Relaxed structures: Ca2C2At

Films of Ca2C2At with (010) faces were cut to different thicknesses. Each has the bulk's composition, and bare surfaces. Indices refer to the conventional cell of the ordered crystal (C2/c). The in-plane lattice was held at the bulk's, and all atoms relaxed.

Ca2C2At (C2/c), relaxed in PBEsol:
{"group": "C2/c", "cell": {"a": 15.051, "b": 4.248, "c": 7.167, "beta": 101.79}, "sites": [["At", "4e", 0, 0.285, 0.75], ["C", "8f", 0.2298, 0.3636, 0.5346], ["Ca", "8f", 0.161, 0.1757, 0.1434]]}

The (010) surface of Ca2C2At (C2/c), 4.2 Å film, relaxed in r2SCAN:
20
Lattice="7.2777 -0.0025 0 -3.1284 14.9316 0 0 0 16.089" pbc="T T F"
At 1.819 -0.001 6.137
At 3.894 7.464 6.137
Ca -0.402 1.917 7.554
Ca 6.091 5.54 7.58
Ca 1.697 9.387 7.58
Ca 0.912 13.014 7.554
C 0.671 4.156 7.705
C -0.161 10.775 7.705
C 5.026 3.305 7.755
C 2.763 11.623 7.755
C 1.387 3.306 8.334
C -0.876 11.624 8.334
C 4.31 4.154 8.384
C 3.478 10.774 8.384
Ca 3.237 1.915 8.535
Ca 2.453 5.542 8.509
Ca -1.942 9.389 8.509
Ca -2.727 13.015 8.535
At 5.458 -0.002 9.952
At 0.255 7.465 9.952

The (010) surface of Ca2C2At (C2/c), 4.2 Å film, relaxed in PBEsol:
20
Lattice="7.1673 -0.0002 0 -3.0763 14.7328 0 0 0 16.089" pbc="T T F"
At 1.792 0 6.105
At 3.837 7.366 6.095
Ca 6.766 1.849 7.552
Ca 5.948 5.501 7.634
Ca 1.726 9.232 7.634
Ca 0.909 12.883 7.552
C 0.606 4.107 7.697
C -0.098 10.626 7.697
C 4.958 3.248 7.833
C 2.717 11.485 7.833
C 1.374 3.248 8.256
C -0.867 11.485 8.256
C 4.189 4.107 8.392
C 3.485 10.626 8.392
Ca 3.182 1.849 8.537
Ca 2.365 5.501 8.455
Ca -1.857 9.232 8.455
Ca -2.675 12.883 8.537
At 5.375 0 9.984
At 0.254 7.366 9.994

The (010) surface of Ca2C2At (C2/c), 8.5 Å film, relaxed in r2SCAN:
40
Lattice="7.2777 -0.0025 0 -3.1284 14.9316 0 0 0 20.3365" pbc="T T F"
At 1.819 -0.001 6.621
C 6.317 4.218 6.609
C 1.471 10.71 6.609
At 3.894 7.464 6.737
Ca 4.478 2.351 6.925
Ca 3.31 12.577 6.925
Ca 1.485 4.963 7.276
Ca -0.974 9.968 7.276
C -0.59 3.492 7.576
C 1.1 11.438 7.576
C 3.17 3.53 8.529
C 4.618 11.398 8.529
Ca 5.095 5.115 8.869
Ca 2.694 9.813 8.869
At 5.458 -0.002 9.021
At 0.255 7.465 9.095
C 2.336 3.963 9.447
C -1.826 10.967 9.447
Ca 0.335 2.488 9.585
Ca 0.175 12.443 9.585
Ca 3.974 2.486 10.751
Ca 3.814 12.441 10.751
C 5.975 3.962 10.89
C 1.813 10.966 10.89
At 3.894 7.464 11.241
At 1.819 -0.001 11.315
Ca 1.456 5.116 11.468
Ca -0.945 9.814 11.468
C -0.469 3.531 11.807
C 0.98 11.399 11.807
C 3.049 3.491 12.76
C 4.739 11.437 12.76
Ca 5.124 4.961 13.061
Ca 2.664 9.966 13.061
Ca 0.839 2.352 13.411
Ca -0.329 12.579 13.411
At 0.255 7.465 13.599
At 5.458 -0.002 13.715
C 2.678 4.219 13.727
C -2.168 10.711 13.727

The (010) surface of Ca2C2At (C2/c), 8.5 Å film, relaxed in PBEsol:
40
Lattice="7.1673 -0.0002 0 -3.0763 14.7328 0 0 0 20.3365" pbc="T T F"
C 6.202 4.194 6.639
C 1.472 10.539 6.639
At 1.792 0 6.795
At 3.837 7.366 6.766
Ca 4.444 2.305 6.962
Ca 3.23 12.428 6.962
Ca 1.45 4.92 7.317
Ca -0.943 9.813 7.317
C -0.574 3.461 7.607
C 1.081 11.272 7.607
C 3.121 3.462 8.543
C 4.553 11.27 8.543
Ca 5.007 5.068 8.884
Ca 2.667 9.664 8.884
At 5.375 0 9.04
At 0.254 7.366 9.133
C 2.331 3.932 9.481
C -1.824 10.8 9.481
Ca 0.36 2.433 9.564
Ca 0.147 12.3 9.564
Ca 3.944 2.433 10.773
Ca 3.731 12.3 10.773
C 5.915 3.932 10.856
C 1.76 10.8 10.856
At 3.837 7.366 11.204
At 1.792 0 11.297
Ca 1.424 5.068 11.453
Ca -0.916 9.664 11.453
C -0.462 3.462 11.794
C 0.97 11.27 11.794
C 3.01 3.46 12.73
C 4.665 11.272 12.73
Ca 5.034 4.919 13.02
Ca 2.641 9.813 13.02
Ca 0.861 2.305 13.375
Ca -0.353 12.428 13.375
At 5.375 0 13.541
At 0.254 7.366 13.571
C 2.619 4.194 13.698
C -2.111 10.539 13.698
